Relaxed structures from a DFT study of the aqueous cleavage of the Si-C bond of Si(OSiH3)3-CH3 (a cluster model of a low-k organosilicate) by two HF; 3 further explicit waters, its parts already together

They can include metastable forms and fragments. Learned potentials proposed many of the starting structures.

The reactants' complex (1 C, 2 F, 20 H, 6 O and 4 Si atoms, singlet), relaxed in B3LYP-D4 in a continuum of water:
33
pbc="F F F"
Si -0.268 0.216 -2.443
O 0.454 -0.112 -0.976
Si 0.908 0.804 0.317
O -0.467 1.196 1.138
Si -1.277 2.606 1.497
O 1.512 2.209 -0.239
Si 2.755 3.144 -0.778
C 2.071 -0.136 1.375
F -0.244 -2.894 2.053
F -1.294 -3.735 -1.653
O -1.868 -1.193 1.663
O -2.942 -1.73 -0.726
O 0.645 -2.903 -0.493
H -0.588 -1.083 -3.068
H -1.495 1.014 -2.224
H 0.678 0.977 -3.291
H -2.467 2.22 2.285
H -1.684 3.283 0.245
H -0.398 3.497 2.289
H 3 2.86 -2.211
H 3.978 2.849 0.006
H 2.37 4.562 -0.603
H 2.397 0.485 2.224
H 2.96 -0.438 0.799
H 1.587 -1.042 1.771
H -0.961 -2.136 1.897
H -0.451 -3.393 -1.167
H -1.409 -0.334 1.546
H -2.296 -1.387 0.781
H -2.447 -2.482 -1.114
H -3.864 -2.027 -0.68
H 0.421 -2.955 0.467
H 0.683 -1.942 -0.686

The products' complex (1 C, 2 F, 20 H, 6 O and 4 Si atoms, singlet), relaxed in B3LYP-D4 in a continuum of water:
33
pbc="F F F"
Si 1.268 -1.349 -2.268
O 1.239 -1.512 -0.629
Si 0.608 -1.376 0.838
O -0.69 -2.301 1.052
Si -1.967 -3.123 0.401
O 0.341 0.146 1.275
Si 0.593 1.443 2.263
C 3.468 1.07 -0.238
F 1.724 -1.956 1.847
F -2.232 2.989 0.66
O -0.574 2.246 -1.463
O -1.615 -0.268 -1.155
O -3.031 0.72 0.876
H 0.214 -2.19 -2.879
H 1.086 0.066 -2.654
H 2.598 -1.818 -2.722
H -2.087 -4.401 1.139
H -1.724 -3.395 -1.033
H -3.206 -2.334 0.574
H -0.612 1.646 3.098
H 1.765 1.18 3.131
H 0.843 2.635 1.426
H 3.86 0.397 -1.013
H 4.124 1.948 -0.147
H 3.435 0.537 0.723
H -1.205 0.608 -1.366
H -1.05 2.657 -0.713
H 0.362 2.265 -1.208
H -2.578 2.036 0.795
H -2.123 -0.51 -1.943
H 2.455 1.395 -0.514
H -2.74 0.304 1.702
H -2.546 0.243 0.142

An intermediate (1 C, 2 F, 20 H, 6 O and 4 Si atoms, singlet), relaxed in B3LYP-D4 in a continuum of water:
33
pbc="F F F"
Si 2.21 -0.768 1.292
O 0.811 0.06 0.937
Si -0.532 -0.426 0.016
O -1.136 -1.948 0.305
Si -2.196 -2.646 1.35
O 0.626 -1.184 -1.202
Si 0.569 -2.731 -1.79
C -1.293 0.739 -1.225
F 1.95 0.492 -2.286
F -1.581 0.238 1.289
O 0.894 2.68 1.071
O 1.47 3.021 -1.38
O -1.59 2.914 1.626
H 2.718 -0.197 2.561
H 1.918 -2.208 1.471
H 3.232 -0.587 0.237
H -1.758 -2.471 2.757
H -2.222 -4.094 1.031
H -3.563 -2.093 1.188
H -0.752 -3.051 -2.383
H 0.908 -3.737 -0.758
H 1.594 -2.797 -2.863
H -2.379 0.553 -1.26
H -0.888 0.635 -2.24
H -1.161 1.782 -0.899
H -0.082 2.922 1.293
H -1.769 3.169 2.545
H 0.91 1.673 1.12
H 1.388 -0.253 -1.829
H 0.727 3.371 -1.897
H 1.09 2.89 0.072
H 1.625 2.113 -1.732
H -1.738 1.94 1.584

An intermediate (1 C, 2 F, 20 H, 6 O and 4 Si atoms, singlet), relaxed in B3LYP-D4 in a continuum of water:
33
pbc="F F F"
Si -0.845 2.472 -1.016
O -0.653 1.113 -0.049
Si -0.685 -0.777 -0.717
O -0.737 -0.016 -2.188
Si -0.677 -0.442 -3.778
O 0.814 -0.929 0.01
Si 1.711 -2.289 0.345
C -2.219 -1.046 0.292
F 2.211 2.486 2.138
F -0.613 -2.339 -1.408
O -0.017 -1.177 3.334
O 2.59 1.165 0.146
O -0.312 1.399 2.455
H 0.289 2.627 -1.951
H -2.132 2.425 -1.738
H -0.852 3.613 -0.068
H -1.817 -1.319 -4.136
H -0.759 0.814 -4.561
H 0.596 -1.135 -4.091
H 2.32 -2.834 -0.891
H 2.784 -1.86 1.269
H 0.873 -3.323 0.993
H -3.05 -0.472 -0.15
H -2.085 -0.679 1.32
H -2.508 -2.105 0.326
H 0.572 1.816 2.513
H 1.867 0.496 0.06
H -0.218 -1.315 4.273
H -0.659 -1.732 2.863
H 2.375 1.954 1.286
H 2.57 1.689 -0.671
H -0.534 1.235 0.97
H -0.199 0.486 2.821
